Relaxed surfaces of InGeO3 (P-31m)

Miller indices refer to the conventional cell with roughly a = 5.4 Å, c = 6.0 Å. A slab's termination, or an adsorbate's site, needn't be the most stable one. Unless it was free, the lattice is the bulk crystal's, which may come from another functional.

A (0001) slab (6 Ge, 6 In and 18 O atoms), relaxed in r2SCAN:
30
Lattice="5.3161 0 0 -2.6581 4.6039 0 0 0 29.7943" pbc="T T F"
Ge 0 0 7.136
O 3.625 0 7.74
O 0.846 1.465 7.74
O -1.812 3.139 7.74
In 2.658 1.535 8.929
In 0 3.069 8.929
O 1.682 0 10.104
O -0.841 1.457 10.104
O 1.817 3.147 10.104
Ge 0 0 10.702
Ge 0 0 13.129
O 3.631 0 13.721
O 0.843 1.459 13.721
O -1.815 3.144 13.721
In 2.658 1.535 14.897
In 0 3.069 14.897
O 1.685 0 16.073
O -0.843 1.459 16.073
O 1.815 3.144 16.073
Ge 0 0 16.665
Ge 0 0 19.093
O 3.634 0 19.69
O 0.841 1.457 19.69
O -1.817 3.147 19.69
In 2.658 1.535 20.865
In 0 3.069 20.865
O 1.691 0 22.054
O -0.846 1.465 22.054
O 1.812 3.139 22.054
Ge 0 0 22.658

A (21-30) slab (12 Ge, 12 In and 36 O atoms), relaxed in r2SCAN:
60
Lattice="5.9591 0 0 0 14.0652 0 0 0 24.7807" pbc="T T F"
In 3.133 11.147 7.721
O 1.463 6.837 7.816
O 4.64 1.611 8.179
O 0.291 4.194 8.205
In 5.92 8.295 8.162
O 3.097 4.509 8.298
Ge 1.612 5.393 8.709
O 4.312 12.964 8.685
O 1.871 0.598 9.021
Ge 4.669 4.787 9.016
O 4.476 9.748 9.029
Ge 3.637 0.5 9.053
In 0.352 2.161 9.243
O 4.897 6.496 9.346
O 1.494 11.39 9.615
In 0.08 12.85 9.902
O 1.013 8.634 10.076
O 4.844 3.565 10.265
O 1.323 5.413 10.481
O 4.59 0.609 10.702
Ge 4.132 9.952 10.755
Ge 1.748 10.075 10.804
In 0.053 7.068 11.141
O 1.261 2.289 11.218
O 4.816 11.565 11.172
In 0.172 4.015 11.835
O 4.749 8.684 11.828
O 0.977 13.58 11.773
Ge 1.772 0.991 12.337
Ge 4.187 1.019 12.443
O 4.88 5.684 12.362
O 1.079 10.391 12.419
In 5.787 12.059 12.946
O 4.982 2.495 13.008
O 1.21 7.39 12.952
O 1.143 4.509 13.609
In 5.906 9.007 13.64
O 4.698 13.785 13.563
Ge 4.211 5.999 13.977
Ge 1.827 6.122 14.026
O 1.369 1.401 14.079
O 4.636 10.661 14.3
O 1.115 12.51 14.516
O 4.946 7.441 14.704
In 5.879 3.224 14.879
O 4.465 4.685 15.165
O 1.062 9.578 15.434
In 5.607 13.913 15.538
Ge 2.322 1.51 15.728
O 4.088 1.411 15.76
O 1.484 6.326 15.751
Ge 1.29 11.288 15.764
O 1.647 3.111 16.096
Ge 4.347 10.681 16.072
O 2.862 11.565 16.483
O 1.319 0.399 16.601
In 0.039 7.779 16.618
O 5.668 11.88 16.576
O 4.496 9.238 16.965
In 2.827 4.927 17.06

A (10-12) slab (10 Ge, 10 In and 30 O atoms), relaxed in r2SCAN with the first 16 atoms held:
50
Lattice="5.3161 0 0 0 10.9679 0 0 0 26.3198" pbc="T T F"
Ge 2.658 0.333 11.35
O 3.631 5.837 11.38
In 2.658 7.764 11.533
O 1.816 9.754 11.646
O 0.843 4.611 12.173
O 4.474 8.339 12.561
O 3.501 3.197 13.088
In 2.658 5.187 13.201
Ge 2.658 1.65 13.384
O 1.685 7.114 13.354
O 0.973 1.972 13.881
Ge 0 7.436 13.851
In 0 3.899 14.035
O 4.474 5.889 14.147
O 3.501 0.746 14.674
O 1.816 4.474 15.063
O 3.81 10.626 7.657
O 0.654 2.553 7.757
O 3.245 4.351 7.967
Ge 4.706 3.61 8.44
In 5.316 0.698 8.729
Ge 2.955 9.71 8.822
O 1.199 9.807 8.883
In 2.11 3.109 9.284
O 4.074 2.358 9.55
O 0.464 4.605 9.494
O 3.576 8.253 9.589
O 1.566 1.257 10.209
O 3.984 10.68 10.304
O 0.87 7.063 10.56
In 0.049 9.01 10.672
Ge 0.022 5.574 10.965
O 0.897 10.324 15.517
In 5.305 1.344 15.799
O 4.331 3.271 15.841
Ge 0.042 8.815 15.83
O 3.653 9.035 16.254
Ge 2.649 3.644 16.467
In 2.663 0.063 16.603
O 1.822 2.033 16.648
O 0.903 7.735 16.978
O 4.504 0.471 17.554
In 2.708 8.409 18.045
O 1.693 10.186 18.33
O 3.276 6.437 18.467
In 5.282 6.936 18.721
Ge 2.586 4.767 18.944
O 4.549 8.849 19.089
Ge 0.003 10.657 19.097
O 0.917 5.287 19.259

A (10-11) slab (6 Ge, 6 In and 18 O atoms), relaxed in r2SCAN with the first 12 atoms held:
30
Lattice="5.3161 0 0 2.6581 7.5304 0 0 0 24.9869" pbc="T T F"
O 6.159 2.893 10.53
O 7.001 5.646 10.813
Ge 5.316 6.115 11.175
In 2.658 3.777 11.309
O 3.501 1.863 11.864
O 4.474 4.754 11.968
In 5.316 2.839 12.523
Ge 2.658 0.502 12.657
O 0.973 0.971 13.019
O 1.816 3.724 13.302
O 3.501 0.078 14.174
O 4.343 2.831 14.457
O 1.767 0.43 6.628
Ge 5.433 1.086 6.731
In 5.401 6.676 7.771
O 7.401 7.218 7.795
O 6.128 4.734 8.149
Ge 5.362 3.132 8.88
In 2.669 5.571 8.934
O 3.656 3.79 9.334
O 4.462 6.6 9.67
Ge 2.586 3.127 14.794
O 3.835 6.408 14.907
In 5.419 0.856 14.979
O 1.793 1.859 15.64
In 5.784 6.132 15.639
O 2.078 4.533 15.881
Ge 3.195 5.802 16.455
O 7.349 7.128 16.682
O 4.641 5.416 17.272

A (2-1-12) slab (12 Ge, 12 In and 36 O atoms), relaxed in r2SCAN:
60
Lattice="7.9858 0 0 0 9.2078 0 0 0 26.6115" pbc="T T F"
Ge 3.725 0.12 7.166
O 5.649 4.409 7.675
O 2.834 4.6 8.005
O 5.393 0.826 8.171
O 2.934 1.508 8.168
In 4.514 2.898 8.232
In 4.629 6.058 8.203
O 3.304 7.758 8.154
O 5.981 7.345 9.043
Ge 2.003 4.758 9.493
Ge 5.656 8.956 9.575
O 1.09 6.137 10.089
O 1.098 0.037 10.241
O 1.367 3.277 10.185
In 2.595 7.701 10.166
In 2.678 1.51 10.279
O 3.629 5.647 10.287
O 4.187 3.044 10.485
O 4.128 9.117 10.523
Ge 7.513 0.024 11.097
Ge 4.014 4.439 11.592
O 7.453 1.491 12.126
O 7.353 4.614 12.243
O 7.46 7.781 12.163
In 0.896 3.065 12.305
In 0.888 6.149 12.276
O 2.339 1.453 12.432
O 2.427 4.555 12.422
O 2.347 7.717 12.389
Ge 5.841 4.641 13.178
Ge 2.183 9.173 13.389
O 5.597 0.052 14.145
O 5.685 3.154 14.135
O 5.677 6.097 14.178
In 7.128 1.542 14.262
In 7.135 7.665 14.291
O 0.671 9.2 14.324
O 0.571 3.115 14.441
O 0.564 6.033 14.404
Ge 4.01 0.168 14.975
Ge 0.511 4.583 15.47
O 3.896 4.697 16.044
O 3.837 1.562 16.082
In 5.345 3.097 16.288
O 6.925 4.569 16.326
O 4.394 8.167 16.28
O 6.657 1.33 16.382
In 5.429 6.114 16.401
O 6.934 7.677 16.478
Ge 2.367 4.859 16.992
Ge 6.02 9.056 17.074
O 2.043 6.469 17.524
In 3.51 1.708 18.335
O 5.09 3.098 18.399
O 2.631 3.78 18.396
O 4.72 6.056 18.413
In 3.395 7.756 18.364
O 5.19 0.006 18.562
O 2.375 0.197 18.892
Ge 4.299 4.487 19.401
